Relaxed point defects in NiH6C2O6 (P21/c)

Each is one defect in a periodic cell, named by the atoms that it adds and removes. Nearby atoms may have rearranged, and its site needn't be the most stable one. Unless it was free, the lattice is the bulk crystal's, which may come from another functional.

One O vacancy (C16H48Ni8O47), relaxed in r2SCAN+U:
119
Lattice="8.5512 -6.9843 -0.0332 8.5512 6.9843 -0.0332 -1.2257 20.9529 9.2007" pbc="T T T"
O 6.06 -4.59 -0.014
Ni 8.521 -0.004 -0.01
O 6.059 2.39 -0.008
Ni 12.82 3.488 -0.048
H 6.092 -0.819 0.092
H 14.652 -0.819 0.06
H 6.219 0.716 0.45
H 14.781 0.711 0.413
C 9.989 -2.647 0.559
O 6.593 -0.176 0.642
C 9.984 4.296 0.571
O 6.604 6.806 0.641
O 8.999 -1.869 0.712
O 9.004 5.068 0.737
O 3.386 1.898 0.885
O 11.902 1.947 0.869
H 9.923 3.298 1.027
H 1.357 3.36 1.09
O 9.092 0.885 1.703
O 9.081 7.88 1.708
O 4.84 4.224 1.812
O 13.411 4.22 1.791
C 12.307 1.529 1.976
C 3.726 1.552 2.047
H 16.578 4.622 2.035
H 3.332 5.554 2.045
H 9.995 0.779 2.075
H 8.015 4.6 2.069
H 11.819 5.434 2.089
H 9.96 7.706 2.096
H 8.487 1.093 2.449
H 6.525 4.222 2.418
H 15.092 4.229 2.385
H 4.754 8.812 2.352
H 4.62 2.014 2.479
C 12.745 5.016 2.497
C 4.208 5.071 2.491
H 8.475 8.094 2.451
O 11.642 7.696 2.699
O 7.403 4.392 2.811
O 3.07 7.764 2.761
O 7.421 11.381 2.809
H 6.589 6.791 3.499
H 6.586 13.754 3.501
O 4.536 5.4 3.663
O 16.034 8.552 3.74
O 4.539 12.356 3.69
O 7.498 8.562 3.795
O 1.32 10.298 3.912
O 9.892 10.31 3.883
C 6.51 14.756 3.945
C 6.52 7.787 3.957
H 1.696 11.186 4.105
H 10.263 11.202 4.078
H 10.397 9.67 4.428
O 10.414 5.89 4.537
Ni 12.214 6.978 4.544
H 1.831 9.656 4.451
O 10.432 12.878 4.549
Ni 7.93 3.48 4.557
Ni 3.668 6.999 4.571
O 5.466 8.08 4.593
Ni 7.95 10.477 4.561
H 14.03 11.281 4.643
O 5.455 15.052 4.577
H 5.503 11.285 4.703
H 14.167 9.751 5.003
H 5.637 9.754 5.052
C 9.358 6.179 5.166
O 6.01 10.645 5.248
O 14.533 10.644 5.196
C 9.372 13.171 5.173
O 8.401 12.387 5.342
O 11.337 8.582 5.443
O -0.164 12.382 5.377
O 11.337 15.572 5.452
H 9.276 7.187 5.6
H 9.289 14.173 5.616
O 8.48 9.558 6.32
O 8.457 16.549 6.307
O 4.226 13.244 6.423
O 12.808 13.246 6.387
H 11.253 11.979 6.65
C 3.138 15.928 6.631
C 11.67 15.92 6.615
H 7.403 12.856 6.669
H 9.335 16.727 6.698
H 0.801 16.751 6.747
H 11.201 18.99 6.689
H 7.41 19.845 6.661
H 5.912 13.225 7.02
H 4.065 15.511 7.039
H 12.578 15.481 7.042
H 5.93 20.277 7.014
H 7.857 9.406 7.062
H 7.85 16.341 7.05
C 3.605 19.408 7.112
C 12.128 19.412 7.092
O 2.477 16.731 7.335
O 11.013 16.737 7.307
O 6.791 13.057 7.411
O 6.821 20.136 7.395
H 5.969 17.659 8.115
H 14.532 17.66 8.106
O 12.492 19.044 8.239
O 3.937 19.06 8.277
O 6.864 15.878 8.386
O 6.878 22.864 8.421
O 9.264 14.142 8.476
H 9.188 20.801 8.538
C 5.892 16.657 8.559
H 9.126 21.557 8.578
C 5.897 23.642 8.581
H 1.084 20.235 8.705
Ni 11.576 17.473 9.145
O 9.801 18.575 9.111
H 1.213 21.766 9.061
O 9.809 25.547 9.132
Ni 7.321 13.964 9.159
